Relaxed structures from a DFT study of gaseous SO2; name: sulfur dioxide

They can include metastable forms and fragments. An ion may have rearranged or come apart. Learned potentials proposed many of the starting structures.

The neutral form of SO2 (2 O and 1 S atoms, singlet), relaxed in ωB97X-D3(BJ):
3
pbc="F F F"
S 0.207 0.398 0.184
O -1.142 0.058 0.517
O 0.935 -0.456 -0.701

The cation of SO2 (2 O and 1 S atoms, charge +1, doublet), relaxed in ωB97X-D3(BJ):
3
pbc="F F F"
S 0.376 -0.005 -0.065
O 0.029 0.382 1.251
O -0.405 -0.376 -1.186

The anion of SO2 (2 O and 1 S atoms, charge -1, doublet), relaxed in ωB97X-D3(BJ):
3
pbc="F F F"
S 0.211 0.472 0.169
O -1.171 0.016 0.546
O 0.96 -0.488 -0.715
